Relaxed structures from a DFT study of these cases:
- an O vacancy with added 2 H near the interface of amorphous Al2O3 on amorphous InGaZn4O7
- an O vacancy near the interface of amorphous Al2O3 on amorphous InGaZn4O7

They can include metastable forms and reference structures, such as a clean host or a free molecule. Learned potentials proposed many of the starting structures, and made any amorphous part.

A periodic cell (Al52Ga11H2In11O154Zn44, charge +4), relaxed in r2SCAN:
274
Lattice="11 0 0 0 11 0 0 0 25.5228" pbc="T T T"
Al 3.612 1.356 0.014
Zn 3.533 4.37 0.072
Zn 0.547 1.338 0.199
O 5.499 3.912 0.2
O 8.552 7.755 0.179
Al 10.665 4.578 0.369
Zn 2.242 6.948 0.375
Zn 5.085 8.644 0.377
Ga 6.628 0.491 0.513
Zn 10.502 7.898 0.487
O 6.978 9.718 0.577
In 7.552 5.825 0.687
O 3.201 8.834 0.784
Zn 8.607 2.317 1.393
O 6.008 7.205 1.434
O 2.981 5.59 1.456
O 3.924 1.895 1.676
O 10.417 1.571 1.827
O 6.863 1.365 2.115
O 7.762 3.982 2.08
O 0.875 7.598 2.118
In 7.737 8.456 2.126
O 10.843 4.469 2.168
In 5.71 3.196 2.264
Zn 4.462 6.515 2.37
Zn 1.349 5.696 2.595
O 8.704 6.615 2.6
Zn 2.38 8.875 2.614
Zn 10.679 10.891 2.728
Ga 3.058 0.961 3.018
O 9.542 9.354 2.972
O 1.67 10.683 2.985
Zn 0.341 2.768 3.173
O 4.904 4.886 3.324
Zn 10.486 7.67 3.528
In 8.966 4.811 3.634
O 3.805 7.899 3.63
O 6.961 9.574 3.684
Zn 6.327 0.597 3.823
O 4.399 10.974 3.8
O 2.163 2.399 3.862
O 5.455 2.493 4.388
Zn 5.248 8.975 4.428
O 1.97 5.453 4.463
In 3.47 3.852 4.622
Ga 8.677 10.009 4.615
O 10.226 3.366 4.74
O 10.321 0.171 4.773
Zn 5.778 5.782 4.814
O 0.989 8.407 4.861
Zn 1.126 10.364 4.978
O 9.982 6.339 5.069
Zn 2.651 7.275 5.092
O 7.684 0.438 5.348
O 7.593 5.017 5.278
O 6.403 7.396 5.594
Zn 4.31 0.573 5.653
Zn 9.437 1.581 5.845
In 0.4 4.844 5.76
Ga 8.188 6.878 5.9
O 8.967 8.679 5.874
In 6.465 3.265 6.133
O 4.678 4.671 6.081
O 2.439 0.207 6.159
O 4.993 9.755 6.22
In 10.839 8.009 6.589
O 1.828 3.567 6.699
Zn 1.463 1.671 6.782
O 3.329 7.648 6.866
Zn 6.632 10.761 6.853
O 5.428 1.457 7.032
O 8.237 2.478 7.107
Zn 5.378 8.105 7.216
Zn 2.932 9.579 7.317
O 0.615 6.181 7.452
O 10.753 1.431 7.588
O 8.734 6.866 7.752
O 0.953 9.268 7.758
Zn 4.706 5.135 7.944
O 6.271 4.024 8.219
Zn 2.348 6.835 8.278
Zn 9.752 2.851 8.449
O 6.744 9.611 8.408
Zn 4.235 1.171 8.514
Ga 2.006 3.786 8.54
O 5.647 6.752 8.583
Zn 0.136 10.789 8.567
Zn 7.007 2.276 8.653
Zn 7.34 5.62 8.704
Zn 10.334 5.775 8.927
O 3.875 10.288 8.94
O 2.634 2.115 9.004
O 3.162 5.079 9.127
In 8.303 8.465 9.099
O 8.883 4.511 9.202
O 0.455 3.985 9.484
O 9.516 10.097 9.608
O 5.723 1.409 9.87
Zn 5.692 10.231 10.014
O 8.62 2.072 10.059
O 2.555 7.498 10.058
O 1.137 10.855 10.3
O 10.513 7.101 10.36
Zn 5.614 7.298 10.423
O 7.6 7.067 10.502
In 2.865 9.556 10.636
Ga 8.558 0.346 10.666
In 2.112 1.605 10.944
Ga 8.526 3.792 10.876
Zn 3.555 5.27 11.074
Ga 1.137 7.161 11.139
Ga 5.556 2.499 11.286
O 4.793 8.851 11.27
Zn 10.721 9.799 11.266
O 7.151 10.432 11.305
O 6.785 3.878 11.433
Zn 0.484 4.329 11.406
O 3.903 3.347 11.655
O 3.467 0.319 11.845
O 9.67 4.866 11.848
Zn 9.061 6.935 11.825
O 9.712 0.328 12.12
O 4.992 6.157 12.065
O 1.307 8.742 12.1
O 0.787 2.571 12.223
O 1.734 5.682 12.245
O 9.4 8.735 12.603
Zn 6.611 5.349 12.728
Ga 10.224 1.781 13.01
Zn 4.875 7.915 12.973
Zn 7.763 9.727 12.98
O 5.765 1.616 13.053
H 2.35 8.014 13.091
O 8.735 2.848 13.338
Al 4.231 0.577 13.368
Zn 4.454 3.438 13.529
O 8.113 6.149 13.688
Zn 10.979 8.891 13.681
Zn 9.523 4.739 13.815
O 2.856 7.605 13.861
Al 1.45 5.97 14.088
O 6.44 8.409 14.079
O 3.408 1.918 14.194
Ga 7.163 2.343 14.178
Zn 1.584 2.6 14.232
O 0.073 7.04 14.198
O 6.155 4.016 14.327
O 0.432 4.375 14.355
O 4.253 10.037 14.355
O 0.096 1.407 14.537
O 7.195 10.783 14.618
O 1.285 9.845 14.813
Al 7.644 7.355 14.945
Al 2.844 9.04 15.014
Al 5.845 9.781 15.291
H 4.22 2.163 15.448
Al 0.335 0.109 15.645
O 7.844 1.948 15.885
Al 6.056 4.856 15.936
O 9.094 7.874 15.878
Al 8.114 0.236 16.043
O 4.276 5.201 16.035
O 1.54 5.947 15.985
Al 10.821 6.993 15.951
O 9.685 10.473 15.95
O 6.641 6.482 16.076
O 4.748 2.615 16.205
O 1.968 3.198 16.157
Al 0.496 4.393 16.222
O 10.01 5.514 16.466
O 3.144 8.293 16.552
O 5.296 10.98 16.637
Al 3.491 3.777 16.739
O 6.569 8.894 16.691
O 7.441 4.214 16.922
Al 9.7 9.078 17.033
O 0.306 8.326 17.05
O 0.867 0.581 17.155
O 10.839 3.235 17.348
Al 3.376 6.31 17.41
Al 4.907 1.415 17.574
Al 1.387 2.136 17.629
Al 7.777 2.566 17.583
Al 8.632 5.366 17.571
Al 6.361 7.425 17.747
O 7.689 0.078 17.774
Al 1.908 8.614 17.861
O 3.203 1.6 18.004
Al 6.147 10.143 18.017
O 3.088 4.611 18.174
O 4.968 6.465 18.325
O 6.168 2.449 18.352
O 7.752 6.598 18.471
O 2.347 7.113 18.606
O 9.042 1.975 18.719
O 9.437 9.504 18.697
O 2.225 10.008 18.845
O 5.828 8.765 19.043
Al 10.382 3.215 19.119
O 9.153 4.575 19.079
Al 9.02 0.242 19.236
O 5.074 0.273 19.213
Al 3.217 0.38 19.302
O 1.27 2.814 19.275
Al 2.509 4.099 19.818
Al 5.754 3.172 19.89
O 6.444 4.768 20.071
O 1.036 5.301 20.077
Al 5.131 5.966 20.051
O 0.678 8.412 20.114
Al 9.948 8.529 20.066
Al 8.15 5.635 20.162
O 10.66 0.303 20.277
O 3.996 3.059 20.251
Al 1.936 6.946 20.342
O 9.255 7.024 20.43
Al 1.145 10.128 20.474
O 7.789 10.94 20.514
Al 4.948 8.644 20.59
O 3.537 5.562 20.662
O 2.423 0.368 20.849
Al 6.143 0.39 20.926
O 10.413 3.102 20.973
O 3.233 8.321 20.971
O 5.799 7.179 21.166
O 5.991 2.106 21.253
Al 0.459 4.434 21.476
O 9.472 9.201 21.625
O 5.243 10.033 21.588
Al 10.727 1.496 21.68
Al 4.334 2.596 21.972
O 2.112 3.832 21.992
O 8.372 5.55 22.016
O 1.779 6.64 22.151
Al 8.997 7.313 22.187
Al 8.423 10.519 22.223
O 0.905 10.061 22.393
O 9.223 1.16 22.534
Al 3.253 5.35 22.546
Al 2.314 0.31 22.636
O 3.961 1.109 22.803
Al 2.919 8.066 22.762
O 6.824 0.309 22.942
O 1.059 1.651 22.921
O 4.69 4.098 22.86
O 10.735 4.836 23.032
O 7.6 7.94 22.999
Al 5.944 7.224 23.091
O 4.178 6.84 23.159
O 10.401 7.507 23.275
O 7.513 3.395 23.418
Al 8.902 4.604 23.38
Al 10.595 9.312 23.435
Al 5.04 10.54 23.387
Al 7.868 1.674 23.548
O 3.232 9.822 23.484
Al 0.774 6.369 23.693
Al 1.619 3.285 23.773
O 8.946 9.958 23.895
Al 6.019 4.24 24.045
O 2.247 5.09 24.099
O 5.725 8.879 24.072
O 6.529 5.897 24.214
O 1.899 7.859 24.246
Al 7.69 8.885 24.554
O 3.029 2.743 24.708
Al 2.102 9.559 25.032
O 5.041 0.408 25.078
O 0.398 3.168 25.127
O 0.277 9.537 25.139
O 9.045 4.722 25.165
O 7.99 1.466 25.268
O 2.164 0.33 25.45
O 0.319 6.151 25.461

A periodic cell (Al52Ga11H2In11O154Zn44, charge +4), relaxed in r2SCAN:
274
Lattice="11 0 0 0 11 0 0 0 25.5228" pbc="T T T"
Zn 3.536 4.374 0.068
Zn 0.569 1.355 0.211
O 5.505 3.92 0.208
O 8.581 7.769 0.189
Al 10.687 4.588 0.362
Zn 2.245 6.977 0.395
Zn 5.108 8.656 0.388
Ga 6.649 0.501 0.523
Zn 10.526 7.897 0.49
O 7.01 9.729 0.584
In 7.583 5.839 0.701
O 3.217 8.853 0.785
Zn 8.622 2.323 1.407
O 2.995 5.599 1.446
O 6.027 7.215 1.443
O 3.923 1.898 1.662
O 10.434 1.571 1.832
O 6.879 1.371 2.126
O 7.771 3.993 2.078
O 0.893 7.599 2.112
In 7.755 8.468 2.143
O 10.861 4.475 2.159
In 5.716 3.201 2.279
Zn 4.477 6.516 2.375
Zn 1.37 5.692 2.602
O 8.726 6.617 2.6
Zn 2.391 8.889 2.625
Zn 10.675 10.903 2.77
Ga 3.068 0.97 3.017
O 9.55 9.351 3.011
O 1.675 10.693 2.993
Zn 0.354 2.783 3.177
O 4.895 4.889 3.335
Zn 10.5 7.663 3.526
In 8.966 4.813 3.644
O 3.81 7.899 3.633
O 6.971 9.57 3.71
Zn 6.345 0.607 3.844
O 4.41 10.979 3.792
O 2.178 2.412 3.852
O 5.485 2.5 4.387
Zn 5.262 8.956 4.444
O 1.962 5.459 4.474
O 10.225 3.372 4.733
In 3.463 3.857 4.651
Ga 8.683 9.99 4.667
O 10.321 0.158 4.811
Zn 5.78 5.763 4.831
O 0.991 8.402 4.856
Zn 1.129 10.363 5.005
O 9.98 6.342 5.088
Zn 2.66 7.275 5.102
O 7.595 5.004 5.289
O 7.696 0.434 5.377
Zn 4.304 0.555 5.644
O 6.397 7.379 5.617
In 0.386 4.843 5.777
Zn 9.449 1.596 5.881
O 8.946 8.656 5.944
Ga 8.171 6.835 5.956
O 4.687 4.657 6.102
O 2.439 0.211 6.178
In 6.468 3.245 6.173
O 4.974 9.733 6.226
In 10.84 7.971 6.579
O 1.844 3.597 6.682
Zn 1.528 1.693 6.867
O 3.318 7.625 6.886
Zn 6.621 10.751 6.861
O 5.428 1.437 7.002
O 8.256 2.499 7.154
Zn 5.386 8.087 7.245
Zn 2.955 9.569 7.317
O 0.559 6.155 7.514
O 10.76 1.48 7.574
O 0.956 9.246 7.723
O 8.695 6.763 7.806
Zn 4.713 5.155 7.96
O 6.25 3.998 8.253
Zn 2.293 6.878 8.308
O 6.738 9.562 8.383
Zn 0.125 10.796 8.434
Zn 4.256 1.165 8.497
Zn 9.764 2.854 8.548
Ga 2.007 3.849 8.52
O 5.647 6.746 8.63
Zn 7.068 2.298 8.729
O 2.666 2.164 8.92
Zn 7.325 5.534 8.879
O 3.894 10.277 8.94
Zn 10.262 5.734 9.017
O 3.145 5.141 9.125
In 8.277 8.405 9.092
O 8.858 4.424 9.434
O 0.47 3.966 9.503
O 9.534 10.038 9.554
O 5.735 1.365 9.854
Zn 5.666 10.178 9.978
O 8.667 1.956 10.116
O 2.427 7.576 10.078
O 1.223 10.945 10.114
O 7.55 7.059 10.54
O 10.401 7.068 10.485
Zn 5.563 7.293 10.473
Ga 8.585 0.232 10.695
In 2.862 9.572 10.652
In 2.128 1.681 10.878
Zn 10.887 9.874 11.016
Ga 8.526 3.594 11.143
Zn 3.487 5.253 11.077
Ga 1.068 7.194 11.221
O 7.151 10.314 11.234
Ga 5.494 2.458 11.255
O 4.746 8.829 11.329
O 6.709 3.838 11.383
Zn 0.45 4.309 11.438
O 3.815 3.29 11.596
O 3.371 0.318 11.835
Zn 8.932 6.903 11.896
O 9.674 4.794 12
O 4.946 6.089 12.048
O 1.037 8.816 12.093
O 9.761 0.025 12.157
O 0.701 2.488 12.172
O 1.719 5.685 12.203
Zn 6.565 5.281 12.705
Ga 10.189 1.603 12.943
O 5.647 1.573 13.012
O 8.564 2.499 12.971
Zn 4.63 7.789 13.038
Zn 7.434 9.674 12.972
O 8.858 8.398 13.326
Al 4.111 0.564 13.369
Zn 4.412 3.393 13.48
Zn 10.729 8.863 13.619
O 8.035 5.984 13.742
Zn 9.8 5.146 13.912
O 2.877 7.458 13.967
Ga 7.114 2.235 14.097
Al 1.63 6.121 14.067
O 6.234 8.387 14.108
O 3.31 1.934 14.175
Zn 1.504 2.628 14.2
O 0.074 6.977 14.231
O 6.113 3.949 14.289
O 0.632 4.446 14.384
O 4.11 10.062 14.365
O 0.005 1.446 14.539
O 7.038 10.813 14.617
Al 7.758 7.477 14.749
O 1.124 9.788 14.756
Al 2.701 8.983 14.875
Al 5.707 9.755 15.301
H 4.156 2.127 15.429
Al 0.274 0.102 15.604
O 7.849 1.945 15.815
Al 6.145 4.942 15.815
O 9.615 10.481 15.949
Al 8.025 0.214 16.02
O 4.316 5.268 16.003
O 6.739 6.555 16.006
Al 10.838 7.038 15.997
O 9.114 7.823 15.981
O 1.648 6.015 16.093
O 4.725 2.576 16.155
O 2.022 3.243 16.218
Al 0.578 4.417 16.241
O 10.076 5.501 16.426
O 3.076 8.384 16.514
Al 3.569 3.818 16.655
O 6.56 8.937 16.692
O 5.218 10.959 16.67
O 7.464 4.239 16.857
Al 9.68 9.1 17.044
O 0.898 0.577 17.085
Al 3.257 6.604 17.066
O 0.304 8.37 17.095
O 10.879 3.231 17.323
Al 7.772 2.58 17.514
Al 8.639 5.413 17.501
Al 4.899 1.427 17.56
Al 1.431 2.116 17.618
Al 6.375 7.414 17.668
O 7.646 0.122 17.772
Al 1.875 8.688 17.92
O 3.218 1.593 18.037
Al 6.124 10.145 18.021
O 6.159 2.491 18.311
O 3.314 4.486 18.255
O 4.939 6.431 18.269
H 4.073 5.12 18.391
O 7.737 6.599 18.463
O 2.396 7.131 18.544
O 9.036 2.01 18.682
O 9.43 9.549 18.702
O 2.255 10.068 18.88
O 9.19 4.62 19.015
O 5.789 8.742 19.016
Al 10.393 3.24 19.072
Al 9.015 0.282 19.217
O 5.116 0.292 19.254
O 1.305 2.833 19.255
Al 3.267 0.416 19.352
Al 5.791 3.174 19.884
Al 2.531 4.027 19.948
O 1.087 5.32 20.031
Al 9.979 8.564 20.049
O 6.466 4.782 20.055
Al 8.189 5.657 20.117
Al 5.2 6.025 20.056
O 0.718 8.45 20.055
O 10.681 0.343 20.269
O 4.04 3.012 20.308
Al 1.993 6.95 20.295
O 9.294 7.049 20.403
Al 1.167 10.173 20.485
O 7.824 10.954 20.519
O 3.603 5.558 20.637
Al 4.972 8.67 20.586
O 2.453 0.397 20.885
Al 6.182 0.396 20.929
O 10.423 3.145 20.931
O 3.265 8.319 20.948
O 5.849 7.221 21.172
O 6.077 2.121 21.256
Al 0.443 4.499 21.438
O 9.509 9.217 21.619
O 5.279 10.042 21.597
Al 10.744 1.545 21.659
O 2.108 3.872 21.923
Al 4.444 2.578 22.009
O 8.404 5.566 21.982
O 1.809 6.65 22.116
Al 9.027 7.331 22.165
Al 8.466 10.543 22.224
O 0.933 10.073 22.397
O 9.252 1.192 22.534
Al 3.287 5.361 22.527
Al 2.339 0.331 22.664
Al 2.947 8.07 22.744
O 4.012 1.107 22.825
O 6.859 0.318 22.95
O 1.083 1.688 22.894
O 4.72 4.104 22.869
O 10.75 4.852 23.016
O 7.641 7.948 23.007
O 4.212 6.846 23.137
Al 5.981 7.242 23.098
O 10.435 7.513 23.255
O 7.531 3.414 23.424
Al 8.911 4.635 23.372
Al 10.626 9.316 23.435
Al 5.074 10.539 23.396
O 3.265 9.818 23.473
Al 7.896 1.693 23.554
Al 1.628 3.302 23.747
Al 0.809 6.378 23.679
O 8.983 9.973 23.893
Al 6.042 4.257 24.066
O 2.264 5.087 24.058
O 5.759 8.883 24.082
O 6.562 5.911 24.219
O 1.938 7.852 24.232
Al 7.728 8.899 24.56
O 3.045 2.756 24.683
Al 2.13 9.559 25.017
O 5.062 0.405 25.089
O 0.418 3.179 25.116
O 0.309 9.523 25.135
O 9.068 4.746 25.156
O 8.007 1.482 25.274
O 2.176 0.345 25.379
O 0.35 6.156 25.446
Al 3.63 1.367 25.517

A periodic cell (Al52Ga11H2In11O154Zn44, charge +4), relaxed in r2SCAN:
274
Lattice="11 0 0 0 11 0 0 0 25.5228" pbc="T T T"
Al 3.641 1.369 0.033
Zn 3.557 4.379 0.063
Zn 0.572 1.341 0.219
O 5.521 3.913 0.184
O 8.578 7.756 0.187
Al 10.7 4.57 0.362
Zn 2.257 6.996 0.419
Zn 5.111 8.656 0.408
Ga 6.658 0.502 0.529
Zn 10.528 7.903 0.453
O 7.012 9.731 0.603
In 7.582 5.824 0.687
O 3.229 8.864 0.8
Zn 8.63 2.32 1.415
O 2.997 5.592 1.442
O 6.037 7.201 1.438
O 3.943 1.905 1.695
O 10.429 1.56 1.834
O 6.885 1.369 2.135
O 7.769 3.989 2.069
O 0.898 7.598 2.093
In 7.754 8.453 2.143
O 10.858 4.458 2.158
In 5.723 3.193 2.263
Zn 4.484 6.508 2.359
Zn 1.361 5.682 2.577
O 8.727 6.608 2.594
Zn 2.385 8.899 2.622
Zn 10.68 10.893 2.77
Ga 3.063 0.955 3.027
O 9.547 9.35 2.999
O 1.668 10.688 3.009
Zn 0.339 2.762 3.177
O 4.897 4.872 3.31
Zn 10.485 7.647 3.49
In 8.957 4.801 3.637
O 3.821 7.901 3.596
O 6.968 9.575 3.694
Zn 6.332 0.596 3.841
O 4.404 10.968 3.804
O 2.158 2.395 3.85
O 5.462 2.488 4.392
O 1.964 5.434 4.447
Zn 5.254 8.964 4.435
In 3.468 3.829 4.602
Ga 8.671 9.993 4.646
O 10.207 3.35 4.73
O 10.312 0.159 4.812
Zn 5.755 5.757 4.814
O 0.977 8.395 4.81
Zn 2.639 7.268 5.02
Zn 1.12 10.352 5.026
O 9.964 6.325 5.056
O 7.569 4.99 5.269
O 7.681 0.426 5.379
O 6.38 7.38 5.564
Zn 4.31 0.554 5.665
In 0.386 4.821 5.734
Zn 9.411 1.556 5.9
Ga 8.155 6.841 5.894
O 8.934 8.65 5.907
O 4.642 4.656 6.072
O 2.444 0.228 6.168
In 6.449 3.241 6.156
O 5.014 9.752 6.223
In 10.834 8.003 6.536
O 1.78 3.539 6.71
Zn 1.405 1.634 6.817
O 3.313 7.689 6.772
Zn 6.628 10.75 6.887
O 5.408 1.447 7.05
O 8.209 2.468 7.151
Zn 5.368 8.089 7.196
Zn 2.892 9.58 7.346
O 0.566 6.174 7.417
O 0.879 9.375 7.628
O 10.713 1.415 7.655
O 8.621 6.76 7.737
Zn 4.638 5.081 7.939
Zn 2.384 6.742 8.102
O 6.195 3.99 8.227
O 6.76 9.561 8.415
Zn 4.183 1.213 8.517
Zn 9.693 2.827 8.526
Ga 1.912 3.768 8.549
O 5.531 6.722 8.557
Zn 0.071 10.763 8.65
Zn 6.972 2.282 8.717
Zn 7.232 5.586 8.78
Zn 10.152 5.687 8.779
O 3.841 10.329 8.94
O 2.563 2.119 9.06
O 3.07 5.085 9.116
In 8.339 8.402 9.098
O 8.745 4.447 9.312
O 0.338 4.023 9.434
O 2.405 7.738 9.734
O 9.498 10.05 9.693
O 5.647 1.403 9.897
Zn 5.666 10.212 9.97
O 8.568 2.021 10.119
O 10.244 7.163 10.109
Zn 5.506 7.287 10.386
O 1.076 10.803 10.404
O 7.474 7.061 10.482
Ga 0.947 7.256 10.62
Ga 8.52 0.294 10.715
In 2.844 9.6 10.654
In 2.037 1.61 11.003
Ga 8.427 3.716 11.012
Zn 3.476 5.176 11.071
O 4.719 8.84 11.248
Ga 5.427 2.463 11.327
O 7.069 10.425 11.309
O 6.643 3.854 11.427
Zn 0.341 4.397 11.374
Zn 10.675 9.761 11.442
O 3.783 3.304 11.718
Zn 8.916 6.89 11.789
O 3.34 0.303 11.942
O 9.555 4.943 11.878
O 1.616 5.862 11.865
O 4.878 6.14 12.009
O 0.638 2.628 12.141
O 1.139 8.471 12.07
O 9.645 0.262 12.199
O 9.294 8.643 12.646
Zn 6.468 5.324 12.722
Zn 7.607 9.62 12.94
Ga 10.151 1.787 12.99
Zn 4.765 7.901 12.952
O 5.601 1.597 13.117
O 8.589 2.789 13.127
Al 1.551 7.106 13.182
Al 4.022 0.639 13.494
Zn 4.383 3.345 13.661
O 7.951 6.155 13.684
Zn 9.397 4.816 13.862
O 3.049 7.591 13.954
Ga 7.111 2.263 14.11
O 6.319 8.411 14.078
Zn 10.513 8.892 14.065
Zn 1.417 2.748 14.203
O 3.178 1.993 14.254
O 6.13 3.983 14.313
O 0.285 7.077 14.372
O 0.065 1.365 14.471
O 0.078 4.167 14.464
O 4.143 10.121 14.47
O 7.165 10.774 14.556
O 1.208 9.783 14.792
Al 7.449 7.294 14.979
Al 2.788 9.013 15.023
H 3.445 6.257 15.109
Al 5.773 9.853 15.259
Al 0.333 0.107 15.591
O 7.874 1.93 15.813
O 8.95 7.945 15.819
O 9.693 10.419 15.828
O 3.675 5.657 15.855
Al 8.112 0.212 15.96
Al 6.072 4.618 16.013
Al 10.723 6.904 16.024
O 6.414 6.366 16.084
Al 0.024 4.192 16.22
O 9.63 5.531 16.223
O 1.695 3.201 16.297
O 4.77 3.338 16.398
O 5.409 0.211 16.587
Al 3.175 4.075 16.592
O 2.996 8.292 16.612
O 6.33 8.895 16.654
O 0.976 5.72 16.774
O 7.445 4.175 16.992
O 0.798 0.569 17.135
O 0.17 8.3 17.083
Al 9.574 9.108 17.052
Al 4.98 1.766 17.301
O 10.048 3.184 17.259
Al 8.116 2.602 17.509
Al 3.414 6.532 17.539
Al 1.604 1.968 17.629
Al 8.581 5.339 17.612
H 1.049 5.806 17.744
O 7.818 10.881 17.682
Al 6.337 7.461 17.762
O 3.324 1.549 17.945
Al 1.753 8.671 17.916
Al 6.132 10.234 18.006
O 3.108 4.771 18.146
O 6.349 2.335 18.293
O 4.974 6.514 18.386
O 7.753 6.641 18.444
O 2.291 7.197 18.671
O 9.517 9.499 18.751
O 2.233 10.071 18.826
O 8.967 1.897 18.944
O 1.177 2.956 19.008
O 5.903 8.795 19.044
Al 10.296 3.157 19.127
O 9.183 4.636 19.151
O 5.158 0.194 19.315
Al 9.043 0.179 19.307
Al 3.378 0.337 19.286
Al 5.86 3.114 19.785
Al 2.557 4.172 19.762
O 6.489 4.746 20.042
O 1.081 5.348 20.074
Al 5.179 5.936 20.087
O 0.732 8.46 20.127
Al 10.005 8.549 20.122
O 4.057 3.094 20.155
Al 8.156 5.675 20.204
O 10.72 0.307 20.303
Al 1.985 6.997 20.403
O 9.25 7.073 20.458
Al 1.204 10.184 20.476
Al 5.034 8.644 20.596
O 7.813 10.851 20.562
O 3.566 5.589 20.662
O 2.503 0.419 20.811
Al 6.17 0.358 20.929
O 10.509 3.081 20.956
O 3.302 8.339 20.982
O 6.037 2.095 21.201
O 5.868 7.159 21.169
Al 0.504 4.444 21.456
Al 10.763 1.488 21.705
O 9.564 9.228 21.689
O 5.318 9.989 21.654
Al 4.399 2.613 21.897
O 2.158 3.832 21.942
O 8.398 5.572 22.041
O 1.824 6.666 22.171
Al 9.035 7.321 22.226
Al 8.442 10.508 22.27
O 0.987 10.082 22.386
Al 3.297 5.352 22.541
Al 2.392 0.335 22.612
O 9.256 1.161 22.55
O 4.03 1.134 22.767
O 4.735 4.105 22.82
Al 2.983 8.09 22.784
O 1.117 1.655 22.913
O 6.859 0.326 22.979
O 10.771 4.841 23.009
O 7.636 7.979 23.005
Al 5.99 7.236 23.109
O 4.226 6.843 23.155
O 10.451 7.511 23.295
O 7.549 3.4 23.411
Al 8.941 4.604 23.384
Al 10.64 9.331 23.418
Al 5.094 10.552 23.412
O 3.284 9.851 23.5
Al 7.905 1.684 23.567
Al 0.827 6.37 23.703
Al 1.664 3.276 23.759
O 8.984 9.968 23.933
Al 6.048 4.242 24.032
O 2.28 5.075 24.071
O 5.764 8.876 24.112
O 6.569 5.898 24.212
O 1.959 7.868 24.261
Al 7.72 8.9 24.583
O 3.071 2.744 24.701
Al 2.141 9.584 25.037
O 5.069 0.42 25.095
O 0.432 3.163 25.111
O 0.319 9.547 25.122
O 9.082 4.725 25.161
O 8.016 1.484 25.286
O 2.194 0.345 25.481
O 0.359 6.143 25.457
